Relaxed structures from a DFT study of the aqueous cleavage of the Si-C bond of Si(CH2SiH3)2(OH)-CH2SiH3 (a cluster model of SiC or SiCO) by F⁻; 3 further explicit waters

They can include metastable forms and fragments. Learned potentials proposed many of the starting structures.

The reactants' complex (3 C, 1 F, 22 H, 4 O and 4 Si atoms, charge -1, singlet), relaxed in B3LYP-D4 in a continuum of water:
34
pbc="F F F"
O 1.116 0.87 0.409
Si -0.253 0.031 0.83
C -0.02 -1.788 0.456
Si -1.432 -2.932 0.888
C -0.5 0.32 2.659
Si 0.822 -0.32 3.813
C -1.734 0.698 -0.104
Si -1.748 0.547 -1.965
F 2.351 0.341 -1.733
O 2.056 2.648 -2.875
O 0.918 3.539 -0.443
O 1.449 -1.644 -3.152
H 1.604 0.623 -0.441
H 0.881 -2.144 0.987
H 0.185 -1.902 -0.623
H -1.101 -4.347 0.57
H -1.758 -2.86 2.337
H -2.66 -2.574 0.13
H -1.463 -0.131 2.958
H -0.601 1.409 2.819
H 0.492 -0.02 5.233
H 0.971 -1.794 3.691
H 2.143 0.296 3.521
H -2.637 0.19 0.282
H -1.843 1.767 0.152
H -1.574 -0.869 -2.391
H -0.658 1.341 -2.585
H -3.037 1.027 -2.535
H 1.349 2.545 -3.528
H 2.178 1.736 -2.481
H 0.931 2.651 -0.024
H 1.292 3.358 -1.333
H 0.51 -1.729 -2.93
H 1.772 -0.883 -2.596

The products' complex (3 C, 1 F, 22 H, 4 O and 4 Si atoms, charge -1, singlet), relaxed in B3LYP-D4 in a continuum of water:
34
pbc="F F F"
O 0.123 -1.14 0.649
Si -1.389 -0.65 0.606
C -2.175 -0.829 -1.083
Si -2.277 -2.55 -1.805
C -1.694 1.067 1.285
Si -0.92 1.503 2.928
C 1.648 1.959 -0.529
Si 0.639 2.362 -2.048
F -2.31 -1.616 1.591
O 2.106 -0.959 2.317
O 1.575 -1.532 -1.486
O 3.839 -1.348 0.147
H 1.336 -2.403 -1.835
H -1.605 -0.199 -1.789
H -3.199 -0.415 -1.047
H -0.936 -3.18 -1.925
H -3.12 -3.439 -0.961
H -2.88 -2.53 -3.166
H -1.341 1.804 0.542
H -2.787 1.21 1.368
H 0.559 1.599 2.822
H -1.413 2.817 3.426
H -1.235 0.488 3.969
H 2.689 1.726 -0.805
H 1.226 1.087 -0.009
H 1.204 3.532 -2.774
H -0.765 2.692 -1.685
H 0.601 1.217 -2.995
H 1.294 -0.995 1.712
H 2.128 -0.049 2.649
H 1.655 2.811 0.168
H 0.967 -1.396 -0.689
H 3.329 -1.186 0.974
H 3.127 -1.458 -0.524

An intermediate (3 C, 1 F, 22 H, 4 O and 4 Si atoms, charge -1, singlet), relaxed in B3LYP-D4 in a continuum of water:
34
pbc="F F F"
O -0.83 0.598 0.554
Si 0.76 -0.382 0.329
C 0.338 -0.592 -1.509
Si 1.33 0.473 -2.67
C 1.805 1.103 0.896
Si 2.028 1.216 2.739
C 0.2 -1.672 1.612
Si -0.518 -3.226 0.882
F 2.266 -1.344 0.076
O -1.194 2.818 -0.872
O -3.124 1.429 -2.371
O -3.167 -0.403 -0.239
H -0.964 0.862 1.476
H -0.727 -0.398 -1.705
H 0.546 -1.635 -1.804
H 2.787 0.181 -2.593
H 1.166 1.926 -2.388
H 0.922 0.27 -4.09
H 2.811 1.054 0.447
H 1.335 2.044 0.566
H 2.766 0.042 3.28
H 2.791 2.431 3.144
H 0.716 1.276 3.443
H -0.549 -1.256 2.306
H 1.07 -1.989 2.212
H -0.951 -4.188 1.936
H 0.463 -3.941 0.021
H -1.716 -2.955 0.041
H -0.377 2.972 -1.369
H -1.006 1.997 -0.326
H -3.23 0.707 -1.711
H -2.444 2.002 -1.95
H -2.272 -0.08 0.079
H -3.03 -1.34 -0.442

A reactant or product on its own (3 C, 16 H, 1 O and 4 Si atoms, singlet), relaxed in B3LYP-D4 in a continuum of water:
24
pbc="F F F"
O -0.189 2.246 0.253
Si -0.219 0.607 -0.087
C 0.137 0.495 -1.913
Si 1.801 1.1 -2.511
C 1.088 -0.27 0.922
Si 1.288 -2.107 0.639
C -1.911 -0.087 0.301
Si -2.446 -0.092 2.092
H -0.343 2.523 1.168
H 0.032 -0.563 -2.215
H -0.65 1.054 -2.45
H 1.996 2.541 -2.203
H 2.907 0.342 -1.869
H 1.934 0.93 -3.983
H 0.87 -0.115 1.994
H 2.064 0.21 0.727
H 0.027 -2.834 0.941
H 1.649 -2.39 -0.776
H 2.359 -2.673 1.503
H -1.952 -1.128 -0.069
H -2.654 0.486 -0.283
H -3.862 -0.523 2.236
H -1.604 -1.017 2.895
H -2.323 1.266 2.688

A reactant or product on its own (2 C, 1 F, 11 H, 1 O and 3 Si atoms, singlet), relaxed in B3LYP-D4 in a continuum of water:
18
pbc="F F F"
O 0.162 -0.675 1.813
Si 0.47 0.384 0.588
F 1.825 1.203 0.999
C -0.871 1.642 0.395
Si -2.589 1.011 -0.016
C 0.861 -0.606 -0.918
Si 2.216 -1.898 -0.793
H -0.212 -0.347 2.645
H -0.566 2.348 -0.398
H -0.937 2.223 1.333
H -3.091 0.113 1.056
H -2.581 0.251 -1.293
H -3.539 2.145 -0.157
H 1.132 0.101 -1.723
H -0.065 -1.113 -1.243
H 3.491 -1.287 -0.335
H 1.841 -2.967 0.167
H 2.454 -2.526 -2.118
